Relaxed point defects in LaY3O6 (Ia-3)

Each is one defect in a periodic cell, named by the atoms that it adds and removes. Nearby atoms may have rearranged, and its site needn't be the most stable one. Unless it was free, the lattice is the bulk crystal's, which may come from another functional.

O in place of one Y atom (La8O49Y23, charge -5), loosely relaxed in r2SCAN:
80
Lattice="0 0 -10.8015 0 10.8015 0 10.8015 0 0" pbc="T T T"
La 0.04 0.014 -10.777
La 0.009 5.438 -10.797
La 5.368 5.512 -10.779
Y 8.144 7.809 -10.777
Y 2.689 8.438 -10.793
La 5.369 10.741 -10.687
O 4.08 1.642 -9.957
O 6.991 4.022 -9.726
O 1.656 6.757 -9.732
O 9.183 9.436 -9.707
O 4.48 8.869 -9.592
O 1.354 9.577 -9.525
O 9.661 1.629 -9.414
O 1.13 3.81 -9.416
O 6.639 6.94 -9.366
O 3.991 4.332 -9.263
O 9.418 6.522 -9.256
O 6.85 1.162 -9.224
Y 5.383 2.724 -8.477
Y 0.185 8.234 -8.275
Y 8.411 0.007 -8.11
Y 2.358 5.355 -8.118
Y 7.827 5.433 -8.111
Y 10.796 2.705 -7.793
Y 5.382 8.108 -7.766
O 3.946 6.471 -7.062
O 6.787 9.738 -7.07
O 9.401 4.286 -6.958
O 1.329 1.372 -6.878
O 6.617 3.897 -6.878
O 1.012 6.663 -6.918
O 9.469 9.194 -6.864
O 1.383 9.229 -6.787
O 4.469 1.958 -6.663
O 9.177 1.428 -6.568
O 1.613 4.017 -6.493
O 6.963 6.822 -6.521
O 4.243 9.087 -6.17
Y 2.544 7.926 -5.594
La 0.176 10.673 -5.588
La 5.356 0.08 -5.532
Y 2.681 2.38 -5.46
La 5.316 5.371 -5.464
Y 8.091 3.008 -5.438
La 0.021 5.352 -5.36
Y 8.054 8.439 -5.401
O 6.981 1.453 -4.274
O 3.792 3.987 -4.251
O 9.176 6.81 -4.283
O 1.631 9.378 -4.11
O 9.623 3.791 -3.966
O 4.357 6.893 -3.953
O 6.527 9.293 -3.984
O 1.14 1.572 -3.945
O 3.993 1.133 -3.808
O 6.793 4.291 -3.839
O 1.4 6.566 -3.839
O 9.375 9.66 -3.84
Y 5.387 2.698 -3.019
Y 0.006 8.151 -3.027
Y 3.032 5.454 -2.753
Y 2.39 0.031 -2.691
Y 7.778 0.012 -2.734
Y 8.383 5.41 -2.71
Y 0.005 2.681 -2.406
Y 5.378 8.137 -2.437
O 9.365 1.155 -1.606
O 1.4 4.305 -1.641
O 6.818 6.559 -1.592
O 3.992 9.709 -1.592
O 4.3 3.906 -1.454
O 1.092 9.253 -1.466
O 6.518 1.567 -1.43
O 9.672 6.988 -1.44
O 3.811 6.839 -1.191
O 7.012 9.389 -1.154
O 1.577 1.472 -1.124
O 9.201 4.007 -1.137
Y 8.08 2.391 -0.025
Y 2.743 3.049 -0.04

O in place of one Y atom (La8O49Y23, charge +2, atomic moments summing to 0.9 μB), loosely relaxed in r2SCAN:
80
Lattice="0 0 -10.8015 0 10.8015 0 10.8015 0 0" pbc="T T T"
Y 8.088 7.786 -10.793
La 5.342 10.762 -10.708
O 4.035 1.666 -9.863
O 6.985 3.971 -9.689
O 9.322 9.351 -9.658
O 1.531 6.949 -9.621
O 4.38 8.956 -9.562
O 9.678 1.582 -9.451
O 1.103 3.894 -9.443
O 6.588 6.916 -9.391
O 6.853 1.101 -9.216
O 3.959 4.222 -9.211
O 9.393 6.505 -9.225
O 1.281 10.112 -8.763
Y 5.47 2.694 -8.383
Y 10.71 7.995 -8.336
Y 2.34 5.391 -8.112
Y 7.784 5.399 -8.112
Y 8.447 10.787 -8.118
Y 10.711 2.791 -7.901
Y 5.44 8.091 -7.836
O 1.918 10.538 -7.649
O 1.582 1.016 -7.282
O 9.401 4.288 -7.002
O 3.955 6.527 -7.013
O 6.855 9.675 -7.018
O 6.61 3.869 -6.839
O 1.108 6.905 -6.788
O 9.682 9.211 -6.778
O 9.32 1.429 -6.583
O 4.461 1.865 -6.619
O 1.534 3.845 -6.604
O 6.978 6.813 -6.536
O 4.089 9.113 -6.284
La 5.363 0.019 -5.509
Y 2.784 2.434 -5.356
Y 8.098 2.998 -5.435
La 0.001 5.335 -5.362
La 5.412 5.388 -5.419
Y 8.063 8.399 -5.398
Y 2.66 7.731 -5.322
La 10.727 10.771 -5.31
O 6.963 1.372 -4.344
O 3.808 3.995 -4.276
O 9.224 6.801 -4.279
O 1.56 9.375 -4.28
O 1.112 1.573 -4.043
O 9.631 3.788 -3.996
O 4.267 6.925 -3.966
O 6.533 9.235 -3.965
O 3.973 1.109 -3.819
O 6.804 4.228 -3.84
O 1.401 6.519 -3.796
O 9.374 9.681 -3.803
Y 5.378 2.673 -3.009
Y 10.775 8.083 -3.002
Y 3.026 5.385 -2.715
Y 8.376 5.392 -2.718
Y 2.407 10.788 -2.713
Y 7.714 10.789 -2.701
Y 10.775 2.704 -2.422
Y 5.389 8.103 -2.421
O 9.371 1.112 -1.612
O 1.394 4.267 -1.624
O 6.804 6.543 -1.584
O 3.976 9.659 -1.603
O 6.516 1.55 -1.451
O 4.259 3.846 -1.453
O 9.624 6.996 -1.435
O 1.115 9.208 -1.369
O 1.567 1.411 -1.156
O 9.218 3.988 -1.154
O 3.815 6.777 -1.148
O 6.946 9.411 -1.06
La 10.736 0.028 -0.105
Y 2.642 3.053 -0.103
La 10.794 5.455 -0.066
Y 2.79 8.326 -0.085
Y 8.065 2.384 -0.033
La 5.42 5.38 -0.012

O in place of one Y atom (La8O49Y23, charge -2, atomic moments summing to 0.9 μB), loosely relaxed in r2SCAN:
80
Lattice="0 0 -10.8015 0 10.8015 0 10.8015 0 0" pbc="T T T"
La 5.402 5.469 -10.777
Y 8.11 7.811 -10.8
La 5.357 10.749 -10.678
O 4.062 1.622 -9.908
O 6.989 4.011 -9.709
O 1.56 6.877 -9.686
O 9.287 9.395 -9.675
O 4.445 8.846 -9.587
O 9.698 1.599 -9.41
O 1.132 3.855 -9.399
O 6.644 6.942 -9.356
O 6.862 1.143 -9.203
O 3.969 4.364 -9.239
O 9.437 6.528 -9.211
O 1.51 9.68 -9.222
Y 5.373 2.726 -8.455
Y 10.782 8.082 -8.371
Y 8.428 0.012 -8.103
Y 2.369 5.428 -8.112
Y 7.806 5.414 -8.091
O 1.751 9.8 -7.866
Y 0.014 2.736 -7.794
Y 5.378 8.092 -7.753
O 9.426 4.306 -6.965
O 3.961 6.463 -6.979
O 6.842 9.693 -7.036
O 1.327 1.312 -6.869
O 6.642 3.875 -6.864
O 1.111 6.976 -6.811
O 9.627 9.186 -6.826
O 4.467 1.986 -6.629
O 9.209 1.415 -6.546
O 1.586 4.067 -6.518
O 6.977 6.816 -6.493
O 4.108 9.163 -6.258
La 5.352 0.091 -5.548
La 5.37 5.312 -5.452
La 0.089 10.765 -5.503
Y 2.688 2.408 -5.448
Y 8.112 3.011 -5.416
La 0.003 5.423 -5.378
Y 2.744 7.78 -5.39
Y 8.063 8.446 -5.394
O 6.984 1.446 -4.273
O 9.206 6.851 -4.254
O 3.794 3.983 -4.236
O 1.592 9.372 -4.246
O 1.103 1.548 -3.958
O 9.667 3.835 -3.979
O 4.303 6.922 -3.977
O 6.526 9.279 -3.99
O 3.967 1.123 -3.818
O 6.811 4.271 -3.819
O 1.404 6.547 -3.783
O 9.394 9.711 -3.828
Y 5.387 2.676 -3.006
Y 10.789 8.136 -3.014
Y 2.4 0.02 -2.712
Y 7.753 0.016 -2.725
Y 3.025 5.392 -2.717
Y 8.392 5.412 -2.71
Y 0.001 2.705 -2.412
Y 5.419 8.134 -2.434
O 9.385 1.136 -1.569
O 1.403 4.276 -1.611
O 6.826 6.563 -1.585
O 3.982 9.67 -1.604
O 6.525 1.561 -1.414
O 4.298 3.88 -1.432
O 9.67 6.994 -1.419
O 1.108 9.243 -1.373
O 3.818 6.811 -1.185
O 1.572 1.438 -1.128
O 9.208 3.995 -1.138
O 7.013 9.391 -1.135
Y 2.785 8.354 -0.072
La 10.782 0.068 -0.049
Y 8.064 2.394 -0.004
Y 2.743 3.04 -0.01
La 0.009 5.412 -0.025

O in place of one Y atom (La8O49Y23, charge -4, atomic moments summing to 0.8 μB), loosely relaxed in r2SCAN:
80
Lattice="0 0 -10.8015 0 10.8015 0 10.8015 0 0" pbc="T T T"
La 0.044 0.024 -10.789
La 5.369 5.508 -10.777
Y 8.127 7.811 -10.79
Y 2.695 8.435 -10.798
La 5.358 10.744 -10.687
O 4.082 1.652 -9.95
O 6.986 4.018 -9.722
O 1.621 6.774 -9.714
O 9.201 9.418 -9.703
O 4.48 8.855 -9.594
O 1.354 9.585 -9.492
O 9.668 1.62 -9.407
O 1.128 3.818 -9.408
O 6.643 6.937 -9.364
O 9.428 6.521 -9.254
O 6.85 1.151 -9.213
O 3.975 4.351 -9.247
Y 5.381 2.729 -8.474
Y 0.117 8.184 -8.395
Y 8.42 0.004 -8.115
Y 2.35 5.379 -8.111
Y 7.825 5.426 -8.109
Y 0.008 2.702 -7.791
Y 5.391 8.106 -7.765
O 6.823 9.716 -7.052
O 9.412 4.282 -6.965
O 3.945 6.476 -7.031
O 1.334 1.319 -6.868
O 6.624 3.897 -6.874
O 1.037 6.789 -6.853
O 1.464 9.202 -6.903
O 9.55 9.188 -6.85
O 4.467 1.973 -6.653
O 9.187 1.418 -6.556
O 1.588 4.026 -6.506
O 6.969 6.819 -6.516
O 4.207 9.131 -6.211
La 5.373 0.097 -5.542
Y 2.684 2.39 -5.457
La 5.34 5.355 -5.462
Y 2.664 7.857 -5.504
La 0.124 10.73 -5.54
Y 8.093 3.009 -5.433
La 0.006 5.372 -5.358
Y 8.065 8.441 -5.407
O 6.983 1.454 -4.269
O 3.791 3.993 -4.252
O 9.177 6.817 -4.274
O 1.598 9.365 -4.178
O 1.121 1.563 -3.954
O 9.627 3.8 -3.969
O 4.313 6.928 -3.983
O 6.525 9.288 -3.992
O 3.979 1.133 -3.82
O 6.79 4.286 -3.834
O 1.394 6.554 -3.818
O 9.377 9.675 -3.845
Y 5.382 2.693 -3.013
Y 10.796 8.143 -3.024
Y 2.381 0.018 -2.708
Y 7.772 0.011 -2.726
Y 3.021 5.441 -2.741
Y 8.377 5.41 -2.707
Y 10.799 2.681 -2.407
Y 5.378 8.146 -2.435
O 9.367 1.151 -1.598
O 1.398 4.296 -1.639
O 6.806 6.56 -1.599
O 3.983 9.707 -1.599
O 1.097 9.25 -1.47
O 6.515 1.564 -1.426
O 4.296 3.904 -1.448
O 9.663 6.984 -1.435
O 3.806 6.839 -1.194
O 7.004 9.389 -1.151
O 1.585 1.465 -1.142
O 9.197 4.002 -1.137
Y 8.075 2.387 -0.019
Y 2.739 3.048 -0.035
La 0.005 5.417 -0.01

La in place of one O atom (La9O47Y24, charge +1, atomic moments summing to 1.2 μB), loosely relaxed in r2SCAN:
80
Lattice="0 0 -10.8015 0 10.8015 0 10.8015 0 0" pbc="T T T"
La 5.451 5.369 -10.761
Y 2.701 8.401 -10.78
La 5.429 10.766 -10.8
Y 8.043 2.331 -10.721
La 0.02 10.756 -10.736
O 3.776 1.375 -9.757
O 1.581 6.76 -9.739
O 9.227 9.348 -9.663
O 6.96 3.948 -9.629
O 9.675 1.547 -9.358
O 1.14 3.776 -9.411
O 6.548 6.96 -9.371
O 4.284 9.184 -9.384
O 6.813 1.093 -9.209
O 3.971 4.22 -9.24
O 9.391 6.465 -9.235
O 1.436 9.61 -9.233
Y 10.779 8.093 -8.464
Y 5.416 2.672 -8.426
Y 2.401 5.38 -8.131
Y 7.75 5.383 -8.102
Y 3.033 10.714 -8.148
Y 8.413 10.77 -8.091
Y 10.798 2.66 -7.791
Y 5.396 8.057 -7.785
O 1.471 1.1 -7.022
O 9.318 4.18 -7.05
O 3.993 6.468 -6.973
O 6.812 9.628 -6.989
O 4.358 1.4 -6.944
O 1.205 7.044 -6.911
O 6.494 3.764 -6.783
O 9.682 9.195 -6.822
O 9.217 1.377 -6.561
O 1.541 3.998 -6.526
O 6.964 6.783 -6.504
O 3.821 9.322 -6.537
La 10.352 5.848 -5.835
Y 2.885 2.242 -5.649
La 5.419 5.365 -5.391
Y 2.702 7.768 -5.409
Y 8.074 8.442 -5.42
La 5.404 10.717 -5.389
La 10.758 10.798 -5.384
Y 8.147 2.933 -5.341
O 6.88 1.406 -4.284
O 3.718 4.009 -4.276
O 1.582 9.37 -4.252
O 9.113 6.889 -4.203
La 1.238 4.06 -4.146
O 9.705 4.017 -4.015
O 6.55 9.224 -3.973
O 3.928 1.138 -3.91
O 1.393 6.471 -3.875
O 4.296 6.997 -3.937
O 6.806 4.23 -3.792
O 9.392 9.628 -3.816
Y 5.378 2.672 -3.016
Y 10.79 8.09 -2.996
Y 7.814 0.02 -2.749
Y 8.393 5.405 -2.696
Y 2.418 10.743 -2.69
Y 3.193 5.592 -2.554
Y 5.485 8.134 -2.362
Y 10.486 2.475 -2.236
O 1.411 4.31 -1.716
O 6.827 6.517 -1.553
O 4.007 9.687 -1.595
O 9.252 0.996 -1.35
O 6.468 1.593 -1.412
O 4.255 3.885 -1.433
O 9.693 6.944 -1.402
O 1.149 9.199 -1.411
O 1.462 1.422 -1.235
O 9.134 3.91 -1.128
O 7.01 9.37 -1.136
O 3.935 6.89 -1.039
Y 2.688 2.981 -0.04
La 10.779 5.336 -0.013
Y 8.115 7.77 -0.003

La in place of one O atom (La9O47Y24, charge +3), loosely relaxed in r2SCAN:
80
Lattice="0 0 -10.8015 0 10.8015 0 10.8015 0 0" pbc="T T T"
La 5.366 5.42 -10.794
Y 8.071 7.786 -10.789
Y 2.734 8.424 -10.788
La 5.433 10.785 -10.793
O 3.838 1.421 -9.68
O 6.954 3.977 -9.672
O 1.625 6.85 -9.631
O 9.196 9.36 -9.635
O 9.62 1.529 -9.411
O 1.173 3.893 -9.42
O 6.525 6.975 -9.372
O 4.27 9.235 -9.365
O 6.839 1.118 -9.211
O 3.962 4.274 -9.206
O 9.411 6.471 -9.205
O 1.386 9.736 -9.177
Y 5.414 2.706 -8.463
Y 0.005 8.088 -8.498
Y 3.038 0.003 -8.127
Y 10.729 2.785 -8.138
Y 2.433 5.435 -8.08
Y 7.762 5.404 -8.139
Y 8.367 10.767 -8.091
Y 5.398 8.101 -7.801
O 9.366 4.17 -6.976
O 6.799 9.665 -6.951
O 1.456 1.249 -6.899
O 4.403 1.522 -6.853
O 4.016 6.52 -6.945
O 6.441 3.85 -6.816
O 1.163 7.106 -6.83
O 9.635 9.034 -6.833
O 7.036 6.819 -6.544
O 3.775 9.377 -6.531
O 9.26 1.323 -6.404
O 1.528 4.051 -6.399
La 10.62 5.76 -5.559
La 0.176 10.32 -5.599
Y 3.098 2.475 -5.484
Y 7.845 3 -5.418
Y 2.765 7.749 -5.374
Y 8.037 8.423 -5.369
La 0.12 2.515 -5.336
La 5.481 5.512 -5.332
La 5.361 10.698 -5.338
O 6.92 1.394 -4.277
O 3.938 4.031 -4.268
O 9.142 6.848 -4.199
O 1.664 9.322 -4.196
O 9.73 3.811 -3.95
O 1.339 6.491 -3.872
O 4.274 6.994 -3.941
O 6.537 9.206 -3.941
O 9.463 9.682 -3.895
O 3.942 1.182 -3.84
O 6.877 4.233 -3.813
Y 5.413 2.701 -2.961
Y 0.007 8.094 -2.95
Y 2.991 5.401 -2.715
Y 2.418 10.781 -2.652
Y 7.827 10.799 -2.716
Y 8.406 5.405 -2.638
Y 5.405 8.1 -2.347
Y 10.771 2.733 -2.085
O 6.809 6.512 -1.566
O 3.998 9.69 -1.567
O 9.342 1.133 -1.517
O 1.448 4.287 -1.533
O 6.526 1.561 -1.422
O 4.275 3.833 -1.418
O 9.656 7.016 -1.395
O 1.148 9.198 -1.388
O 1.547 1.416 -1.117
O 3.789 6.825 -1.132
O 7.013 9.382 -1.136
O 9.231 4.014 -1.046
Y 8.042 2.379 -0.004
Y 2.747 3.016 -0.01
La 0.071 5.513 -0.043
La 10.756 10.726 -0.025

La in place of one O atom (La9O47Y24, charge +5), loosely relaxed in r2SCAN:
80
Lattice="0 0 -10.8015 0 10.8015 0 10.8015 0 0" pbc="T T T"
Y 8.012 2.365 -10.768
La 5.344 5.424 -10.786
La 0.051 5.54 -10.785
Y 2.746 8.398 -10.773
O 3.793 1.406 -9.764
O 6.935 3.979 -9.682
O 9.175 9.411 -9.716
O 1.634 6.854 -9.591
O 6.488 6.989 -9.391
O 4.254 9.235 -9.375
O 9.629 1.539 -9.308
O 1.128 3.866 -9.342
O 6.847 1.112 -9.249
O 3.916 4.257 -9.183
O 9.355 6.505 -9.237
O 1.318 9.776 -9.082
Y 5.45 2.706 -8.513
Y 10.751 8.065 -8.545
Y 3.082 10.784 -8.154
Y 2.404 5.443 -8.088
Y 7.747 5.407 -8.145
Y 8.345 10.733 -8.145
Y 10.743 2.759 -7.915
Y 5.373 8.084 -7.795
O 4.508 1.426 -6.982
O 9.312 4.194 -6.988
O 9.504 9.054 -6.976
O 6.745 9.701 -6.956
O 3.981 6.459 -6.906
O 6.408 3.806 -6.776
O 1.052 7.172 -6.772
O 1.574 1.237 -6.737
O 7.027 6.851 -6.576
O 3.728 9.334 -6.539
O 9.616 1.416 -6.16
O 1.409 3.882 -6.226
La 0.312 10.059 -5.895
Y 3.316 2.657 -5.765
La 10.626 5.625 -5.497
Y 7.952 2.968 -5.412
Y 2.766 7.701 -5.36
Y 8.032 8.449 -5.397
La 5.572 5.549 -5.287
La 5.285 10.663 -5.335
La 0.46 2.14 -4.859
O 6.846 1.391 -4.318
O 3.97 4.093 -4.293
O 9.131 6.858 -4.206
O 1.668 9.395 -4.203
O 3.614 1.296 -4.032
O 9.869 3.646 -3.981
O 6.556 9.22 -3.954
O 9.566 9.775 -4.043
O 4.285 7.01 -3.928
O 6.948 4.203 -3.795
O 1.339 6.532 -3.848
Y 5.388 2.731 -2.992
Y 10.795 8.134 -2.964
Y 7.824 0.02 -2.761
Y 2.99 5.431 -2.712
Y 8.375 5.482 -2.613
Y 2.487 10.681 -2.604
Y 5.433 8.101 -2.356
Y 10.617 2.889 -1.971
O 6.796 6.516 -1.567
O 4.03 9.677 -1.577
O 9.332 1.171 -1.528
O 6.504 1.569 -1.453
O 1.402 4.335 -1.52
O 1.485 1.471 -1.386
O 4.241 3.837 -1.429
O 9.658 7.032 -1.396
O 1.163 9.218 -1.356
O 7.02 9.4 -1.185
O 3.787 6.836 -1.124
O 9.171 4.073 -0.986
Y 2.715 3.027 -0.023
Y 8.048 7.803 -0.004
La 5.456 10.774 -0.003
La 10.78 10.788 -0.003

La in place of one O atom (La9O47Y24, charge -1), loosely relaxed in r2SCAN:
80
Lattice="0 0 -10.8015 0 10.8015 0 10.8015 0 0" pbc="T T T"
Y 8.061 2.382 -10.79
Y 2.716 3.023 -10.789
La 0.018 5.486 -10.797
Y 8.076 7.813 -10.798
La 10.793 10.77 -10.8
O 3.837 1.418 -9.68
O 6.952 3.991 -9.664
O 1.59 6.849 -9.643
O 9.21 9.384 -9.643
O 9.605 1.548 -9.411
O 1.154 3.885 -9.424
O 6.512 6.996 -9.397
O 4.281 9.217 -9.402
O 6.807 1.112 -9.216
O 3.985 4.278 -9.217
O 9.374 6.551 -9.213
O 1.427 9.657 -9.239
Y 5.41 2.705 -8.424
Y 0.007 8.108 -8.411
Y 2.998 0.012 -8.11
Y 10.74 2.762 -8.05
Y 2.418 5.435 -8.088
Y 7.784 5.409 -8.116
Y 8.386 10.794 -8.073
Y 5.394 8.117 -7.804
O 1.37 1.198 -7.222
O 9.374 4.274 -7.028
O 4.01 6.549 -6.975
O 6.798 9.665 -6.969
O 4.363 1.536 -6.834
O 6.506 3.838 -6.814
O 1.142 7.042 -6.794
O 9.599 9.102 -6.819
O 1.61 4.086 -6.568
O 6.995 6.826 -6.567
O 9.169 1.409 -6.512
O 3.807 9.384 -6.53
Y 2.982 2.468 -5.378
Y 8.02 3.016 -5.376
La 5.458 5.459 -5.375
La 10.799 5.476 -5.378
Y 2.73 7.784 -5.382
Y 8.073 8.37 -5.37
La 0.062 10.523 -5.432
La 5.4 10.76 -5.365
La 0.372 2.345 -5.27
O 6.955 1.419 -4.262
O 4.044 4.013 -4.24
O 9.186 6.786 -4.244
O 1.631 9.31 -4.187
O 4.273 6.981 -3.98
O 6.514 9.198 -3.975
O 9.593 3.848 -3.912
O 4.056 1.13 -3.75
O 6.843 4.284 -3.8
O 1.407 6.545 -3.804
O 9.354 9.533 -3.807
Y 5.452 2.706 -2.975
Y 0.008 8.081 -2.958
Y 2.952 5.281 -2.758
Y 2.384 0.037 -2.73
Y 7.882 0.028 -2.734
Y 8.406 5.397 -2.672
Y 5.375 8.097 -2.384
Y 10.777 2.757 -2.194
O 6.797 6.542 -1.571
O 3.972 9.672 -1.581
O 9.334 1.13 -1.449
O 6.542 1.577 -1.404
O 4.277 3.799 -1.399
O 1.435 4.325 -1.429
O 9.64 7.006 -1.396
O 1.115 9.207 -1.388
O 1.558 1.436 -1.118
O 3.785 6.796 -1.149
O 6.999 9.401 -1.148
O 9.195 4.024 -1.044
La 5.367 5.42 -0.011
Y 2.707 8.414 -0.016
La 5.403 10.8 -0.028

La in place of one O atom (La9O47Y24, charge -3, atomic moments summing to 1.5 μB), loosely relaxed in r2SCAN:
80
Lattice="0 0 -10.8015 0 10.8015 0 10.8015 0 0" pbc="T T T"
La 10.8 5.436 -10.754
La -0.001 10.762 -10.768
Y 8.046 2.363 -10.726
O 3.811 1.436 -9.686
O 1.587 6.834 -9.667
O 6.927 3.999 -9.649
O 9.212 9.381 -9.647
O 9.658 1.558 -9.389
O 1.142 3.835 -9.419
O 6.51 7.004 -9.426
O 4.28 9.225 -9.411
O 3.986 4.306 -9.338
O 6.798 1.116 -9.215
O 9.364 6.569 -9.22
O 1.42 9.65 -9.209
Y 5.371 2.768 -8.381
Y 0.009 8.092 -8.39
Y 2.48 5.408 -8.097
Y 7.793 5.398 -8.112
Y 3.017 10.798 -8.09
Y 8.374 10.795 -8.085
Y 10.791 2.724 -7.883
Y 5.405 8.122 -7.814
O 9.399 4.307 -7.088
O 1.501 1.225 -7.024
O 4.023 6.6 -7.002
O 6.798 9.656 -6.96
O 4.446 1.379 -6.921
O 6.64 3.79 -6.816
O 1.194 7.034 -6.832
O 9.584 9.096 -6.822
O 1.579 4.081 -6.654
O 9.209 1.397 -6.624
O 6.98 6.815 -6.592
O 3.804 9.363 -6.54
Y 3.106 2.664 -5.693
La 5.425 5.37 -5.458
La 10.751 5.488 -5.449
Y 2.72 7.789 -5.386
Y 8.06 8.347 -5.377
La 10.779 10.596 -5.406
Y 8.126 2.945 -5.327
La 5.358 10.727 -5.333
La 0.395 2.452 -4.936
O 6.917 1.405 -4.288
O 3.989 4.012 -4.224
O 9.15 6.797 -4.217
O 1.631 9.335 -4.199
O 4.273 6.965 -3.997
O 6.523 9.19 -3.968
O 4.054 1.111 -3.75
O 9.618 3.952 -3.823
O 6.839 4.26 -3.807
O 1.4 6.557 -3.828
O 9.336 9.498 -3.813
Y 5.421 2.695 -2.999
Y 0.008 8.072 -2.971
Y 7.918 0.069 -2.768
Y 2.925 5.296 -2.764
Y 2.364 0.067 -2.74
Y 8.389 5.408 -2.673
Y 5.371 8.099 -2.406
Y 10.69 2.683 -2.121
O 6.796 6.578 -1.578
O 3.968 9.657 -1.578
O 6.525 1.608 -1.403
O 4.262 3.807 -1.433
O 1.408 4.335 -1.439
O 9.659 6.996 -1.383
O 1.115 9.19 -1.38
O 9.275 1.085 -1.341
O 3.783 6.798 -1.163
O 1.546 1.427 -1.089
O 6.992 9.422 -1.142
O 9.136 4.014 -1.005
La 5.388 5.404 -0.062
La 5.383 0.03 -0.042
Y 2.699 3.037 -0.006
Y 8.08 7.83 -0.01
Y 2.703 8.403 -0.021

La in place of one O atom (La9O47Y24, charge +2, atomic moments summing to 0.7 μB), loosely relaxed in r2SCAN:
80
Lattice="0 0 -10.8015 0 10.8015 0 10.8015 0 0" pbc="T T T"
La 5.437 5.371 -10.775
La 10.784 5.357 -10.797
Y 8.106 7.763 -10.795
Y 2.705 8.402 -10.782
La 0.004 10.747 -10.754
La 5.423 10.764 -10.788
Y 8.048 2.333 -10.74
O 3.794 1.382 -9.74
O 6.958 3.941 -9.652
O 1.582 6.775 -9.727
O 9.224 9.351 -9.665
O 9.677 1.542 -9.365
O 1.137 3.781 -9.407
O 6.542 6.951 -9.371
O 4.282 9.184 -9.375
O 6.824 1.093 -9.212
O 3.973 4.227 -9.239
O 9.397 6.468 -9.192
O 1.436 9.639 -9.237
Y 10.8 8.101 -8.491
Y 5.418 2.675 -8.444
Y 2.407 5.387 -8.128
Y 7.732 5.37 -8.126
Y 3.046 10.72 -8.148
Y 8.406 10.769 -8.095
Y 10.798 2.662 -7.788
Y 5.402 8.061 -7.785
O 9.311 4.183 -7.051
O 1.479 1.097 -6.989
O 4 6.478 -6.969
O 6.813 9.634 -6.979
O 4.364 1.437 -6.929
O 1.2 7.063 -6.913
O 6.489 3.77 -6.795
O 9.674 9.132 -6.819
O 9.231 1.355 -6.525
O 1.535 4.005 -6.538
O 7.004 6.775 -6.5
O 3.829 9.337 -6.527
La 10.327 5.891 -5.867
Y 2.901 2.252 -5.642
La 0.013 10.706 -5.47
Y 8.107 2.96 -5.393
La 5.418 5.376 -5.385
Y 2.713 7.761 -5.409
Y 8.05 8.453 -5.396
La 5.417 10.732 -5.389
O 6.956 1.398 -4.258
O 3.699 4.002 -4.306
O 1.59 9.367 -4.252
La 1.173 4.061 -4.187
O 9.116 6.901 -4.195
O 9.66 3.96 -4.012
O 6.531 9.225 -3.957
O 3.917 1.132 -3.918
O 1.369 6.463 -3.892
O 4.286 6.984 -3.934
O 6.795 4.228 -3.797
O 9.4 9.692 -3.827
Y 5.382 2.671 -3.011
Y 10.785 8.093 -2.993
Y 8.392 5.397 -2.689
Y 2.421 10.731 -2.675
Y 7.779 10.776 -2.705
Y 3.165 5.567 -2.566
Y 5.46 8.115 -2.354
Y 10.591 2.532 -2.168
O 1.392 4.299 -1.705
O 6.825 6.511 -1.555
O 4.002 9.682 -1.584
O 9.279 1.032 -1.438
O 6.469 1.576 -1.411
O 4.249 3.874 -1.444
O 9.686 6.954 -1.395
O 1.148 9.2 -1.413
O 1.49 1.418 -1.2
O 9.16 3.923 -1.113
O 6.998 9.356 -1.124
O 3.911 6.877 -1.049
Y 2.701 2.986 -0.018

La in place of one O atom (La9O47Y24, charge +4, atomic moments summing to 0.5 μB), relaxed in r2SCAN:
80
Lattice="0 0 -10.8015 0 10.8015 0 10.8015 0 0" pbc="T T T"
Y 8.033 2.374 -10.8
La 5.36 5.421 -10.79
Y 8.067 7.783 -10.787
Y 2.742 8.418 -10.778
La 5.454 10.776 -10.787
O 3.838 1.416 -9.702
O 6.957 3.978 -9.676
O 1.632 6.855 -9.619
O 9.186 9.366 -9.641
O 9.632 1.535 -9.399
O 1.165 3.879 -9.418
O 6.53 6.963 -9.365
O 4.274 9.23 -9.364
O 6.855 1.118 -9.218
O 3.952 4.269 -9.202
O 9.417 6.458 -9.197
O 1.373 9.755 -9.159
Y 5.43 2.708 -8.488
Y 10.797 8.085 -8.515
Y 10.764 2.755 -8.113
Y 2.435 5.444 -8.081
Y 7.77 5.393 -8.137
Y 3.057 10.791 -8.142
Y 8.365 10.763 -8.087
Y 5.403 8.092 -7.8
O 4.449 1.506 -6.892
O 9.39 4.116 -6.927
O 4.014 6.509 -6.934
O 9.602 9.026 -6.867
O 6.784 9.676 -6.944
O 1.496 1.251 -6.823
O 6.436 3.847 -6.814
O 1.143 7.138 -6.817
O 7.052 6.82 -6.548
O 3.762 9.366 -6.538
O 9.339 1.318 -6.361
O 1.513 4.038 -6.39
La 0.209 10.241 -5.682
Y 3.158 2.526 -5.602
La 10.606 5.775 -5.565
Y 7.83 2.981 -5.417
Y 2.769 7.742 -5.37
Y 8.029 8.434 -5.372
La 0.13 2.525 -5.256
La 5.506 5.53 -5.317
La 5.325 10.675 -5.328
O 6.871 1.385 -4.287
O 3.929 4.053 -4.292
O 9.134 6.857 -4.193
O 1.672 9.352 -4.192
O 3.818 1.223 -3.903
O 9.733 3.792 -3.907
O 1.329 6.504 -3.878
O 4.277 7.003 -3.935
O 6.539 9.208 -3.938
O 9.495 9.721 -3.934
O 6.879 4.217 -3.808
Y 5.381 2.703 -2.972
Y -0.001 8.105 -2.949
Y 7.817 0.001 -2.729
Y 2.992 5.418 -2.717
Y 8.399 5.416 -2.629
Y 2.439 10.744 -2.615
Y 5.416 8.095 -2.342
Y 10.725 2.769 -2.035
O 6.808 6.508 -1.561
O 4.009 9.694 -1.568
O 9.333 1.137 -1.528
O 1.441 4.293 -1.545
O 6.511 1.562 -1.433
O 4.262 3.84 -1.428
O 9.655 7.019 -1.392
O 1.155 9.194 -1.377
O 1.534 1.421 -1.158
O 3.791 6.832 -1.128
O 7.022 9.38 -1.145
O 9.233 4.021 -1.019
Y 2.745 3.013 -0.019
La 0.081 5.525 -0.037
La 10.745 10.726 -0.028
